Relaxed crystal structures

Rb2PaF6 (P-31m), relaxed in r2SCAN:
{"group": "P-31m", "cell": {"a": 6.664, "c": 5.204}, "sites": [["Rb", "2c", "1/3", "2/3", 0], ["Pa", "1b", 0, 0, 0.5], ["F", "6k", 0.2749, 0, 0.2641]]}

RbPaF6 (Cmme), relaxed in r2SCAN:
{"group": "Cmme", "cell": {"a": 8.059, "b": 12.093, "c": 5.911}, "sites": [["Pa", "4a", 0.25, 0, 0], ["Rb", "4g", 0, 0.25, 0.4505], ["F", "8m", 0, 0.0705, 0.1461], ["F", "16o", 0.3058, 0.1207, 0.244]]}

NaPaF6 (P42/m), relaxed in r2SCAN:
{"group": "P4_2/m", "cell": {"a": 6.274, "c": 8.057}, "sites": [["Pa", "2e", 0, 0, 0.25], ["Na", "2d", 0.5, 0, 0], ["F", "4j", 0.1211, 0.1536, 0], ["F", "8k", 0.2858, -0.1551, 0.1889]]}

PaOF2 (P63/mmc), relaxed in r2SCAN:
{"group": "P6_3/mmc", "cell": {"a": 3.948, "c": 7.468}, "sites": [["Pa", "2c", "1/3", "2/3", 0.25], ["O", "2b", 0, 0, 0.25], ["F", "4f", "1/3", "2/3", 0.5756]]}

PaF4 (P213), relaxed in r2SCAN:
{"group": "P2_13", "cell": {"a": 6.725}, "sites": [["Pa", "4a", 0.1419, 0.1419, 0.1419], ["F", "4a", 0.6741, 0.6741, 0.6741], ["F", "12b", 0.3635, 0.5427, 0.7821]]}

ThOF2 (P63/mmc), relaxed in r2SCAN:
{"group": "P6_3/mmc", "cell": {"a": 3.995, "c": 7.522}, "sites": [["Th", "2c", "1/3", "2/3", 0.25], ["O", "2b", 0, 0, 0.25], ["F", "4f", "1/3", "2/3", 0.5754]]}

PaOF3 (C2/c), relaxed in r2SCAN:
{"group": "C2/c", "cell": {"a": 5.901, "b": 5.65, "c": 9.005, "beta": 96.33}, "sites": [["Pa", "4a", 0, 0, 0], ["O", "4d", 0.75, 0.25, 0], ["F", "4e", 0, 0.0688, 0.25], ["F", "8f", 0.8397, 0.6897, 0.1158]]}

PaOF3 (P4122), relaxed in r2SCAN:
{"group": "P4_122", "cell": {"a": 4.081, "c": 17.936}, "sites": [["Pa", "4a", 0, 0.1028, 0], ["O", "4b", 0.5, 0.1028, 0], ["F", "4c", 0.8921, 0.8921, 0.375], ["F", "8d", 0.1303, 0.6027, 0.0577]]}

PaOF3 (R-3c), relaxed in r2SCAN:
{"group": "R-3c", "cell": {"a": 7.312, "c": 8.243}, "sites": [["Pa", "6b", 0, 0, 0], ["O", "6a", 0, 0, 0.25], ["F", "18e", 0.4082, 0, 0.25]]}

PaNpO2F6 (R-3), relaxed in r2SCAN:
{"group": "R-3", "cell": {"a": 7.315, "c": 8.448}, "sites": [["Pa", "3a", 0, 0, 0], ["Np", "3b", 0, 0, 0.5], ["O", "6c", 0, 0, 0.2825], ["F", "18f", 0.4251, 0.0311, 0.2369]]}
